Relaxed structures: amorphous Sb28Ge10Se57Te5

A learned potential made each cell by melting and quenching, and DFT then relaxed it at 0 K.

A cell of the glass, with its volume free (10 Ge, 28 Sb, 57 Se and 5 Te atoms), relaxed in r2SCAN+rVV10:
100
Lattice="14.7752 0 0 0 14.7752 0 0 0 14.7752" pbc="T T T"
Te 6.505 6.079 0.106
Se 3.921 12.024 0.063
Ge 7.225 0.374 0.339
Ge 11.103 6.229 0.473
Sb 4.195 8.613 0.945
Se 12.512 1.704 0.994
Sb 13.646 10.412 0.964
Se 9.574 7.854 1.286
Sb 10.108 2.563 1.378
Se 0.364 12.581 1.369
Se 6.42 2.29 1.509
Se 7.024 13.064 1.463
Se 3.371 6.188 1.558
Te 11.484 12.03 1.784
Ge 2.491 11.795 1.965
Se 0.903 3.228 2.474
Se 11.968 5.435 2.536
Se 6.269 8.807 2.586
Se 2.325 9.499 2.574
Sb 13.329 2.425 3.335
Se 13.677 9.306 3.327
Se 3.331 13.169 3.702
Sb 10.445 7.213 3.758
Se 9.886 14.329 3.829
Se 14.033 14.765 3.751
Sb 7.297 13.806 3.953
Sb 3.64 6.621 4.083
Sb 11.532 10.489 4.171
Se 8.185 6.105 4.531
Sb 5.4 10.367 4.47
Ge 1.579 4.15 4.561
Sb 1.539 0.659 4.737
Se 3.932 4.076 4.713
Se 1.069 6.438 4.729
Se 7.748 11.433 4.849
Se 8.849 3.065 5.011
Ge 9.64 0.943 5.742
Sb 1.93 11.775 5.792
Se 12.653 12.219 5.835
Se 12.002 5.414 5.948
Se 0.513 2.797 6.217
Se 13.118 8.449 6.328
Se 5.719 8.519 6.336
Ge 10.455 3.751 6.624
Se 1.141 13.974 6.829
Se 11.591 1.668 6.903
Sb 7.861 6.442 7.136
Se 7.952 14.741 7.075
Se 4.261 1.175 7.21
Se 4.145 11.905 7.182
Se 9.517 8.406 7.379
Ge 13.206 10.549 7.411
Sb 1.745 8.286 7.666
Sb 11.637 7.042 8.026
Se 0.631 10.963 8.216
Sb 2.517 2.899 8.326
Se 3.477 6.178 8.313
Sb 4.296 9.553 8.269
Se 9.415 4.678 8.523
Sb 6.125 1.726 8.899
Se 11.805 10.206 9.324
Sb 8.945 13.699 9.41
Se 0.851 1.198 9.483
Te 12.493 13.963 9.464
Se 6.281 13.956 9.694
Se 7.089 10.66 9.759
Se 0.303 4.792 9.857
Ge 2.23 6.087 10.318
Se 1.357 8.363 10.275
Se 9.368 1.274 10.428
Sb 2.983 0.141 10.515
Se 4.19 2.51 10.636
Se 6.746 6.874 10.565
Sb 13.413 11.636 10.819
Se 12.325 3.115 10.91
Se 3.283 11.564 11.049
Ge 7.651 8.905 11.261
Sb 11.584 0.73 11.652
Sb 3.665 8.714 11.74
Se 9.969 8.82 11.77
Sb 6.254 12.008 11.918
Sb 14.68 3.313 11.977
Se 3.426 5.995 12.29
Se 8.811 12.844 12.337
Se 7.085 3.292 12.402
Sb 8.183 5.639 12.599
Se 1.869 0.085 12.913
Se 12.205 11.684 13.1
Se 5.792 0.225 13.208
Sb 1.857 11.677 13.201
Se 6.716 9.674 13.329
Te 12.808 7.229 13.554
Se 1.837 9.007 13.552
Sb 9.73 10.74 13.566
Se 3.452 3.183 14.099
Se 10.301 4.263 14.144
Te 14.558 5.221 14.1
Ge 5.757 3.67 14.345
Se 9.487 0.644 14.503
Sb 3.677 0.63 14.719

A cell of the glass, with its volume free (10 Ge, 28 Sb, 57 Se and 5 Te atoms), relaxed in r2SCAN+rVV10:
100
Lattice="14.5508 0 0 0 14.5508 0 0 0 14.5508" pbc="T T T"
Se 9.602 8.438 0.066
Se 7.232 1.274 0.283
Se 5.864 8.005 0.53
Sb 9.872 13.103 0.976
Se 4.515 4.703 1.095
Se 3.69 14.147 1.124
Sb 13.137 1.486 1.203
Se 13.237 5.211 1.243
Se 7.701 11.613 1.169
Se 11.797 11.496 1.849
Se 9.994 2.754 1.908
Sb 10.65 5.288 1.853
Se 2.004 7.924 1.882
Ge 3.093 10.004 2.019
Sb 7.852 8.507 2.137
Sb 2.879 3.082 2.307
Sb 13.764 13.593 2.631
Sb 7.481 2.651 2.812
Se 7.561 5.964 2.874
Sb 4.013 6.477 2.985
Se 5.276 10.071 3.026
Se 12.395 8.258 3.208
Se 1.751 11.49 3.232
Se 7.926 0.059 3.381
Se 0.639 1.201 3.715
Se 4.594 1.7 3.872
Se 2.05 4.977 3.852
Sb 10.982 10.288 4.132
Se 11.731 14.395 4.086
Se 11.007 4.86 4.426
Ge 11.992 6.895 5.104
Sb 13.18 1.643 5.238
Sb 0.791 9.644 5.249
Ge 4.803 9.91 5.359
Se 7.884 3.224 5.521
Sb 7.719 5.904 5.495
Se 5.16 5.617 5.747
Se 3.14 8.308 5.712
Se 12.757 11.225 5.728
Ge 8.304 14.327 5.673
Se 6.975 8.974 5.869
Sb 2.551 13.072 5.907
Sb 5.24 2.925 6.089
Se 8.543 12.003 6.059
Se 13.868 5.964 6.215
Se 4.968 12.097 6.235
Se 1.688 3.077 6.699
Se 10.63 8.032 6.681
Se 10.251 0.58 6.814
Se 6.467 0.427 7.033
Se 1.329 11.225 7.236
Se 13.902 14.51 7.191
Te 0.097 7.892 7.711
Ge 1.19 1.145 8.025
Sb 12.275 9.568 8.096
Se 9.797 4.355 8.231
Sb 9.997 12.412 8.185
Ge 7.109 9.103 8.28
Se 3.007 14.237 8.261
Sb 12.095 3.163 8.386
Sb 8.484 1.445 8.71
Sb 1.968 4.29 9.026
Se 7.161 6.825 9.058
Se 9.104 10.024 9.145
Se 5.011 9.761 9.153
Sb 4.571 7.168 9.284
Se 4.492 3.842 9.409
Se 8.167 13.548 9.756
Se 11.28 1.311 10.108
Se 12.881 4.997 10.077
Se 0.858 2.206 10.165
Sb 10.429 5.853 10.373
Te 13.231 11.919 10.579
Sb 4.75 1.495 10.704
Se 11.928 8.397 10.729
Se 1.49 9.102 10.8
Se 7.185 2.473 11.123
Ge 13.822 9.621 11.512
Se 2.633 13.374 11.829
Te 4.492 6.557 12.074
Se 7.043 9.967 12.135
Sb 12.237 2.652 12.2
Sb 0.124 14.185 12.312
Sb 8.23 0.362 12.361
Se 5.922 13.637 12.351
Te 9.946 4.267 12.755
Se 1.017 5.619 12.867
Sb 7.126 7.483 12.881
Se 4.042 2.443 13.004
Se 10.161 12.108 13.08
Sb 2.033 8.036 13.173
Sb 13.165 6.4 13.46
Se 11.721 0.526 13.665
Ge 8.609 10.491 13.814
Se 13.898 8.99 13.888
Ge 5.11 0.594 14.059
Te 0.746 1.96 14.078
Ge 2.566 12.712 14.088
Se 3.734 10.668 14.336
Se 0.215 12.459 14.299

A cell of the glass, with its volume free (10 Ge, 28 Sb, 57 Se and 5 Te atoms), relaxed in r2SCAN+rVV10:
100
Lattice="14.5774 0 0 0 14.5774 0 0 0 14.5774" pbc="T T T"
Sb 11.956 11.83 0.173
Se 3.136 13.723 0.371
Sb 2.934 11.108 0.582
Sb 10.365 1.465 0.703
Se 12.811 4.105 0.829
Sb 6.97 14.445 0.809
Se 5.472 4.926 0.857
Se 8.731 10.234 0.867
Sb 5.81 8.456 1.032
Se 9.255 5.309 1.076
Se 7.868 2.264 1.246
Ge 3.249 5.665 1.173
Se 3.269 7.961 1.649
Se 5.287 10.935 1.729
Sb 10.089 8.491 2.137
Se 14.53 7.443 2.388
Se 4.295 1.748 2.585
Sb 11.416 5.307 2.629
Se 1.828 4.517 2.799
Sb 2.411 14.506 2.769
Se 13.883 1.805 3.085
Se 11.795 10.343 3.059
Te 0.588 11.553 3.247
Se 6.704 7.794 3.379
Te 7.278 13.456 3.468
Ge 13.86 9.323 3.63
Se 11.025 14.021 3.59
Ge 3.375 3.272 4.152
Se 10.492 3.4 4.161
Se 3.876 13.095 4.44
Sb 8.52 5.054 4.627
Sb 1.041 6.639 4.653
Sb 13.359 14.334 4.722
Sb 7.567 1.31 4.811
Sb 5.794 9.771 4.889
Se 4.87 4.887 5.059
Ge 14.342 2.85 5.161
Se 3.258 9.233 5.224
Ge 2.345 11.436 5.18
Se 8.913 11.105 5.275
Se 13.667 5.087 5.432
Se 10.153 6.959 5.517
Ge 10.167 13.082 5.6
Se 2.029 2.26 5.829
Se 14.094 8.617 5.847
Sb 11.146 9.861 6.131
Se 5.437 1.327 6.413
Se 12.882 1.611 6.573
Se 9.136 0.321 6.741
Ge 5.769 3.624 6.928
Se 11.967 12.326 6.94
Se 8.141 3.999 7.002
Se 6.508 8.312 6.984
Te 5.473 12.234 7.225
Te 1.21 11.713 7.501
Sb 9.57 6.803 8.097
Sb 7.568 10.428 8.208
Sb 0.793 0.487 8.449
Se 11.548 5.063 8.497
Se 10.587 9.179 8.576
Se 4.747 4.074 9.015
Sb 7.124 14.486 9.103
Se 0.728 3.01 9.204
Sb 3.461 12.152 9.222
Se 14.034 7.933 9.391
Se 3.219 8.605 9.621
Se 2.984 0.071 9.838
Se 8.222 2.182 9.804
Se 9.126 12.867 9.771
Sb 6.406 5.75 10.178
Ge 12.433 6.37 10.24
Te 13.306 14.128 10.27
Sb 1.52 6.668 10.468
Se 6.614 9.846 10.567
Sb 13.382 2.647 10.906
Se 0.71 11.175 11.024
Se 10.431 7.214 11.173
Se 5.891 13.74 11.416
Ge 2.527 9.723 11.576
Sb 7.716 11.933 11.748
Se 4.519 6.375 11.839
Se 13.697 5.238 11.908
Se 11.296 11.194 12.21
Sb 7.49 2.175 12.287
Se 7.68 4.78 12.285
Sb 13.677 9.459 12.274
Se 4.771 2.288 12.397
Sb 0.379 14.13 12.647
Se 1.418 7.946 12.814
Se 0.373 2.129 12.913
Se 10.526 2.465 12.885
Se 4.24 10.661 12.895
Sb 9.765 9.157 13.067
Ge 4.522 4.431 13.242
Sb 11.036 4.991 13.649
Se 2.207 4.681 13.883
Se 9.299 13.825 14.337
Se 13.017 14.176 14.454
Se 11.606 8.051 14.564
Se 14.273 10.579 14.555

A cell of the glass, with its volume free (10 Ge, 28 Sb, 57 Se and 5 Te atoms), relaxed in r2SCAN+rVV10:
100
Lattice="14.6129 0 0 0 14.6129 0 0 0 14.6129" pbc="T T T"
Sb 2.303 11.685 0.161
Sb 5.65 2.32 0.309
Se 11.553 2.984 0.496
Sb 1.846 3.635 0.624
Sb 10.785 7.046 0.599
Se 14.567 10.68 0.596
Se 7.775 3.881 0.708
Se 13.342 6.693 0.719
Se 4.285 4.52 0.796
Sb 9.57 12.765 1.111
Ge 9.424 2.263 1.234
Sb 5.493 8.491 1.395
Se 2.117 7.556 1.575
Se 10.902 9.192 2.252
Sb 12.994 4.069 2.378
Se 3.319 11.208 2.508
Se 5.658 1.188 2.633
Sb 3.214 0.314 2.711
Se 7.098 10.049 2.697
Se 5.988 6.568 3.129
Ge 2.129 9.229 3.165
Sb 8.685 8.114 3.329
Se 8.085 13.017 3.265
Sb 12.969 7.484 3.394
Se 11.78 13.718 3.448
Se 9.229 2.2 3.589
Se 11.182 5.483 3.588
Se 2.379 2.515 3.881
Sb 3.369 6.066 3.888
Se 0.086 10.003 4.094
Ge 9.661 14.538 4.144
Se 0.542 13.818 4.436
Te 12.742 2.49 4.793
Sb 6.324 3.83 4.822
Ge 0.525 1.565 5.033
Te 0.405 5.783 5.017
Se 3.382 8.439 5.05
Se 4.327 14.006 5.413
Se 8.884 8.927 5.79
Sb 2.356 12.444 5.865
Se 8.205 5.32 6.015
Sb 12.391 14.082 5.984
Se 4.368 4.912 6.145
Se 12.306 8.244 6.169
Se 11.925 11.509 6.197
Sb 6.77 7.504 6.334
Sb 0.397 8.353 6.276
Se 9.806 0.076 6.497
Se 6.589 1.788 6.465
Sb 6.537 12.922 6.864
Se 5.17 10.723 7.155
Se 0.616 2.269 7.294
Sb 12.377 5.835 7.3
Sb 8.438 2.93 7.886
Sb 2.913 1.256 7.995
Se 1.789 13.461 8.173
Ge 12.462 11.408 8.47
Se 8.535 11.697 8.46
Se 0.103 10.626 8.756
Se 14.334 6.739 8.886
Ge 6.754 10.227 8.875
Se 11.933 2.885 8.964
Se 10.368 6.283 8.989
Se 7.21 7.922 8.989
Se 5.689 14.24 9.083
Se 2.601 4.346 9.34
Sb 4.26 6.484 9.284
Se 12.041 13.601 9.334
Se 6.743 4.226 9.427
Se 11.346 9.6 9.552
Ge 13.579 8.82 9.804
Se 8.801 1.143 9.925
Se 2.68 8.492 9.931
Ge 11.043 4.545 10.429
Se 2.411 1.039 10.596
Sb 13.89 2.753 10.734
Sb 3.781 13.27 10.666
Se 5.827 10.885 10.962
Sb 7.344 13.097 11.095
Sb 7.527 2.797 11.448
Ge 12.961 13.61 11.538
Sb 3.611 3.56 11.561
Se 12.953 4.918 11.803
Se 4.81 6.243 11.826
Se 0.541 12.649 11.812
Se 14.199 8.706 12.134
Se 9.54 4.221 12.228
Sb 2.542 7.771 12.434
Se 12.682 1.123 12.461
Se 5.37 14.186 12.531
Sb 8.487 9.194 12.587
Se 1.422 4.291 12.742
Se 11.756 11.928 12.754
Ge 13.917 10.96 12.946
Se 10.941 8.559 13.088
Se 3.615 10.04 13.24
Te 7.633 11.613 13.976
Te 7.359 7.236 14.228
Se 8.835 0.384 14.508
Te 2.405 0.987 14.59

A cell of the glass, with its volume free (10 Ge, 28 Sb, 57 Se and 5 Te atoms), relaxed in r2SCAN+rVV10:
100
Lattice="14.5613 0 0 0 14.5613 0 0 0 14.5613" pbc="T T T"
Ge 11.037 9.824 0.084
Se 6.326 9.309 0.29
Se 6.742 2.488 0.616
Se 2.363 0.702 0.73
Ge 0.009 1.036 0.743
Se 11.644 11.979 0.866
Se 1.695 7.151 1.272
Se 1.062 10.759 1.361
Se 13.941 3.113 1.668
Sb 8.635 6.774 1.743
Se 10.262 3.055 1.915
Se 3.443 3.993 1.936
Se 9.859 9.093 2.006
Sb 5.721 5.283 2.053
Se 7.97 12.362 2.177
Ge 5.692 12.913 2.169
Se 13.95 13.981 2.341
Te 10.943 5.409 2.597
Ge 0.759 8.802 2.645
Sb 6.929 9.893 2.713
Sb 7.969 2.011 2.879
Se 4.946 7.607 3.112
Se 4.574 11.097 3.15
Sb 1.967 14.158 3.076
Se 13.056 8.61 3.29
Se 5.037 0.275 3.474
Se 1.624 1.892 4.25
Se 0.62 5.297 4.325
Sb 11.652 0.131 4.366
Te 6.852 4.073 4.352
Sb 13.51 10.853 4.606
Se 10.958 11.624 4.702
Se 1.931 9.094 4.771
Se 12.117 2.712 4.877
Ge 1.736 6.885 5.664
Sb 5.374 8.208 5.661
Se 7.327 10.919 5.756
Se 7.625 6.981 5.942
Sb 9.358 8.915 5.885
Se 3.941 5.972 6.027
Sb 5.148 13.829 5.955
Se 9.689 0.127 6.208
Se 2.895 12.376 6.196
Se 13.418 13.93 6.153
Sb 13.738 4.851 6.49
Se 11.162 6.839 6.508
Sb 1.38 0.921 6.617
Se 4.332 1.608 6.738
Se 13.289 10.096 7.051
Sb 11.195 1.983 7.237
Se 9.071 3.46 7.227
Sb 11.522 12.006 7.25
Se 0.583 6.767 7.712
Se 0.45 2.934 7.88
Ge 10.187 5.373 8.043
Sb 7.324 11.022 8.312
Se 6.017 4.426 8.401
Se 9.7 9.848 8.371
Sb 3.4 4.613 8.485
Ge 2.585 12.437 8.571
Se 5.809 8.935 8.741
Sb 5.786 1.924 9.084
Se 2.065 10.218 9.174
Se 12.144 4.57 9.327
Se 4.551 13.249 9.634
Se 0.956 13.91 9.589
Se 8.934 6.304 9.822
Se 12.605 8.032 10.04
Se 3.304 6.599 10.105
Te 10.885 0.462 10.239
Se 3.709 2.527 10.453
Se 7.544 13.37 10.984
Sb 13.015 2.148 11.069
Sb 6.811 8.631 11.128
Se 13.413 11.435 11.128
Sb 11.155 6.183 11.209
Ge 1.142 10.616 11.337
Sb 5.468 6.001 11.398
Sb 2.856 14.313 11.358
Se 7.721 2.723 11.509
Ge 8.703 0.591 11.772
Ge 12.347 9.448 11.86
Se 5.197 10.463 11.923
Se 1.23 8.492 12.34
Se 10.051 10.013 12.447
Se 1.256 3.578 12.798
Se 2.259 12.054 12.795
Te 13.837 0.027 12.992
Se 11.933 3.516 12.971
Sb 11.257 13.106 13.094
Te 8.466 6.168 13.555
Sb 6.928 11.575 13.581
Se 4.266 6.31 13.724
Sb 8.898 3.33 13.883
Sb 3.682 3.772 13.929
Se 12.937 8.564 14.002
Se 9.478 0.219 14.052
Sb 13.996 4.728 14.217
Sb 2.671 9.239 14.453
Se 5.075 13.246 14.464

A cell of the glass, with its volume free (10 Ge, 28 Sb, 57 Se and 5 Te atoms), relaxed in r2SCAN+rVV10:
100
Lattice="14.5573 0 0 0 14.5573 0 0 0 14.5573" pbc="T T T"
Se 11.837 14.42 0.044
Se 7.241 6.66 0.32
Te 13.726 10.721 0.373
Se 12.084 3.697 0.476
Se 14.289 7.159 0.95
Se 3.408 2.801 1.103
Ge 5.282 7.42 1.321
Sb 2.073 6.221 1.827
Se 9.843 12.279 1.763
Ge 13.3 5.219 1.868
Sb 1.141 1.899 2.049
Sb 9.292 9.736 2.124
Sb 8.039 0.473 2.155
Sb 12.573 1.025 2.233
Se 5.419 9.497 2.523
Se 6.927 2.855 2.559
Ge 4.732 1.998 2.893
Sb 9.61 4.663 3.019
Se 4.706 14.172 3.01
Se 4.86 5.947 3.175
Se 11.631 6.287 3.154
Se 13.523 13.263 3.185
Se 0.267 4.009 3.315
Se 10.203 1.221 3.402
Se 11.543 9.622 3.418
Ge 11.51 12.012 3.45
Se 1.946 8.108 3.795
Se 8.212 6.641 4.108
Ge 4.277 8.087 4.112
Se 2.202 11.679 4.107
Sb 2.575 14.317 4.566
Se 3.814 2.716 4.979
Sb 7.574 9.726 5.225
Se 9.854 3.767 5.486
Se 7.058 12.275 5.557
Se 10.74 12.759 5.593
Se 13.645 9.965 5.76
Se 12.936 1.726 5.887
Sb 12.664 4.317 6.071
Ge 9.37 6.059 6.075
Ge 0.97 11.35 6.101
Se 5.355 8.457 6.199
Sb 5.954 3.143 6.541
Se 11.369 7.287 6.546
Sb 4.559 11.58 6.52
Se 7.311 0.951 6.609
Sb 0.883 1.945 6.561
Ge 12.479 11.79 6.875
Se 3.617 13.96 6.974
Se 0.757 4.537 7.116
Se 14.445 13.196 7.12
Se 8.854 9.656 7.452
Sb 1.734 7.851 7.586
Se 2.254 10.458 7.953
Se 8.309 6.01 8.158
Sb 8.065 12.037 8.262
Se 11.668 4.059 8.535
Sb 8.491 2.114 8.741
Te 10.807 0.492 8.837
Se 4.81 3.015 8.866
Se 11.636 11.267 8.947
Se 5.601 11.429 8.933
Sb 10.792 6.515 8.99
Se 0.796 1.392 9.083
Te 3.763 6.706 9.077
Se 14.289 7.698 9.3
Sb 14.504 3.776 9.686
Sb 4.937 0.515 9.75
Sb 6.755 8.644 10.077
Sb 14.148 10.615 10.142
Se 7.468 0.433 10.421
Se 8.659 10.434 10.678
Te 2.317 5.229 11.147
Se 8.114 6.629 11.286
Se 12.489 9.141 11.546
Se 1.974 9.824 11.5
Sb 10.903 1.049 11.619
Se 9.83 3.439 11.578
Sb 2.462 12.334 11.703
Se 14.353 13.019 11.669
Se 13.482 1.911 11.825
Se 3.524 1.18 11.923
Se 12.679 5.709 11.917
Sb 0.247 7.292 11.96
Se 5.769 12.823 11.982
Se 5.574 9.29 12.308
Se 10.558 12.361 12.479
Sb 5.974 6.088 12.624
Se 6.149 3.484 12.813
Sb 7.516 11.013 12.96
Ge 13.545 3.877 13.139
Ge 11.681 10.553 13.364
Se 1.24 4.09 13.625
Sb 4.734 14.398 13.797
Sb 8.473 3.333 13.853
Se 8.422 0.739 14.136
Te 9.983 8.721 14.113
Se 2.897 12.539 14.261
Sb 14.274 13.396 14.36
Se 3.366 7.579 14.519
